Relaxed structures: TiN(001) on Al2O3(0001) (corundum structure)

The metal film is strained to fit the substrate, and the learned potential PET-MAD placed it. DFT then relaxed the substrate's upper half and the film's two nearest planes, with the rest of the film rigid.

The substrate's slab alone (40 Al and 60 O atoms), relaxed in r2SCAN+rVV10:
100
Lattice="0 8.2309 0 -11.8803 4.1154 0 0 0 26.9561" pbc="T T F"
Al -4.754 2.741 5.5
Al -0.002 2.741 5.5
Al -7.13 6.857 5.5
Al -2.378 6.857 5.5
Al -9.506 10.972 5.5
O -0.876 1.307 5.658
O -3.074 2.702 5.659
O -10.311 4.216 5.658
O -5.559 4.216 5.658
O -0.807 4.216 5.658
O -8.004 5.422 5.658
O -3.252 5.422 5.658
O -10.203 6.817 5.659
O -5.45 6.817 5.659
O -0.698 6.817 5.659
O -7.935 8.332 5.658
O -3.183 8.332 5.658
O -10.38 9.538 5.658
O -5.628 9.537 5.658
O -7.827 10.933 5.659
Al -7.13 4.114 6.536
Al -2.378 4.114 6.536
Al -9.506 8.229 6.536
Al -4.754 8.229 6.536
Al -0.002 8.229 6.536
Al -2.378 1.37 6.803
Al -9.506 5.486 6.803
Al -4.754 5.486 6.803
Al -0.002 5.486 6.803
Al -7.13 9.601 6.803
O -6.387 2.836 7.804
O -1.635 2.836 7.804
O -8.607 4.111 7.804
O -3.855 4.111 7.804
O -11.146 5.396 7.804
O -6.394 5.396 7.804
O -1.641 5.396 7.804
O -8.763 6.952 7.804
O -4.011 6.952 7.804
O -10.983 8.226 7.804
O -6.231 8.226 7.804
O -1.479 8.226 7.804
O -8.77 9.512 7.804
O -4.017 9.512 7.804
O -11.139 11.067 7.804
Al -4.752 2.744 8.661
Al 0 2.744 8.661
Al -7.128 6.859 8.661
Al -2.376 6.859 8.661
Al -9.504 10.975 8.661
Al 0 -0.001 9.115
Al -7.129 4.115 9.115
Al -2.377 4.115 9.115
Al -9.505 8.23 9.115
Al -4.753 8.23 9.115
O -0.735 1.46 9.988
O -3.274 2.749 9.988
O -10.249 4.021 9.988
O -5.497 4.021 9.988
O -0.745 4.021 9.988
O -7.863 5.575 9.988
O -3.111 5.575 9.988
O -10.402 6.864 9.988
O -5.65 6.864 9.988
O -0.898 6.864 9.988
O -7.873 8.136 9.988
O -3.121 8.136 9.988
O -10.239 9.69 9.988
O -5.487 9.69 9.988
O -8.026 10.98 9.988
Al -2.377 1.371 10.989
Al -9.505 5.486 10.989
Al -4.753 5.486 10.989
Al -0.001 5.486 10.989
Al -7.129 9.602 10.989
Al -4.753 2.743 11.26
Al -0.001 2.743 11.26
Al -7.129 6.858 11.26
Al -2.377 6.858 11.26
Al -9.505 10.973 11.26
O -3.878 1.434 12.133
O -6.324 2.639 12.133
O -1.572 2.639 12.133
O -8.81 4.155 12.133
O -4.058 4.155 12.133
O -11.006 5.549 12.133
O -6.254 5.549 12.133
O -1.502 5.549 12.133
O -8.7 6.754 12.133
O -3.948 6.754 12.133
O -11.186 8.27 12.133
O -6.434 8.27 12.133
O -1.681 8.27 12.133
O -8.63 9.665 12.133
O -11.076 10.87 12.133
Al -7.129 4.114 12.281
Al -2.377 4.114 12.281
Al -9.505 8.23 12.281
Al -4.753 8.23 12.281
Al -0.001 8.23 12.281

The strained film alone (48 N and 48 Ti atoms), relaxed in r2SCAN+rVV10:
96
Lattice="0 8.2309 0 -11.8803 4.1154 0 0 0 26.9561" pbc="T T F"
N -2.473 1.102 14.227
N -8.413 3.16 14.227
N -4.453 3.16 14.227
N -0.493 3.16 14.227
N -10.393 5.218 14.227
N -6.433 5.218 14.227
N -2.473 5.218 14.227
N -8.413 7.276 14.227
N -4.453 7.276 14.227
N -0.493 7.276 14.227
N -10.393 9.333 14.227
N -6.433 9.333 14.227
Ti -0.493 1.103 14.424
Ti -6.433 3.16 14.424
Ti -2.473 3.16 14.424
Ti -8.413 5.218 14.424
Ti -4.453 5.218 14.424
Ti -0.493 5.218 14.424
Ti -10.393 7.276 14.424
Ti -6.433 7.276 14.424
Ti -2.473 7.276 14.424
Ti -8.413 9.334 14.424
Ti -4.453 9.333 14.424
Ti -10.393 11.391 14.424
Ti -2.473 1.103 16.458
N -0.493 1.103 16.472
Ti -8.413 3.161 16.458
N -6.433 3.161 16.472
Ti -4.453 3.161 16.458
N -2.473 3.161 16.472
Ti -0.493 3.161 16.458
Ti -10.393 5.219 16.458
N -8.413 5.219 16.472
Ti -6.433 5.219 16.458
N -4.453 5.219 16.472
Ti -2.473 5.219 16.458
N -0.493 5.219 16.472
N -10.393 7.276 16.472
Ti -8.413 7.276 16.458
N -6.433 7.276 16.472
Ti -4.453 7.276 16.458
N -2.473 7.276 16.472
Ti -0.493 7.276 16.458
Ti -10.393 9.334 16.458
N -8.413 9.334 16.472
Ti -6.433 9.334 16.458
N -4.453 9.334 16.472
N -10.393 11.392 16.472
N -2.473 1.102 18.642
Ti -0.493 1.102 18.641
N -8.413 3.16 18.642
Ti -6.433 3.16 18.641
N -4.453 3.16 18.642
Ti -2.473 3.16 18.641
N -0.493 3.16 18.642
N -10.393 5.218 18.642
Ti -8.413 5.218 18.641
N -6.433 5.218 18.642
Ti -4.453 5.218 18.641
N -2.473 5.218 18.642
Ti -0.493 5.218 18.641
Ti -10.393 7.275 18.641
N -8.413 7.275 18.642
Ti -6.433 7.275 18.641
N -4.453 7.275 18.642
Ti -2.473 7.275 18.641
N -0.493 7.275 18.642
N -10.393 9.333 18.642
Ti -8.413 9.333 18.641
N -6.433 9.333 18.642
Ti -4.453 9.333 18.641
Ti -10.393 11.391 18.641
Ti -2.473 1.102 20.754
N -0.493 1.102 20.754
Ti -8.413 3.16 20.754
N -6.433 3.16 20.754
Ti -4.453 3.16 20.754
N -2.473 3.16 20.754
Ti -0.493 3.16 20.754
Ti -10.393 5.218 20.754
N -8.413 5.218 20.754
Ti -6.433 5.218 20.754
N -4.453 5.218 20.754
Ti -2.473 5.218 20.754
N -0.493 5.218 20.754
N -10.393 7.275 20.754
Ti -8.413 7.275 20.754
N -6.433 7.275 20.754
Ti -4.453 7.275 20.754
N -2.473 7.275 20.754
Ti -0.493 7.275 20.754
Ti -10.393 9.333 20.754
N -8.413 9.333 20.754
Ti -6.433 9.333 20.754
N -4.453 9.333 20.754
N -10.393 11.391 20.754
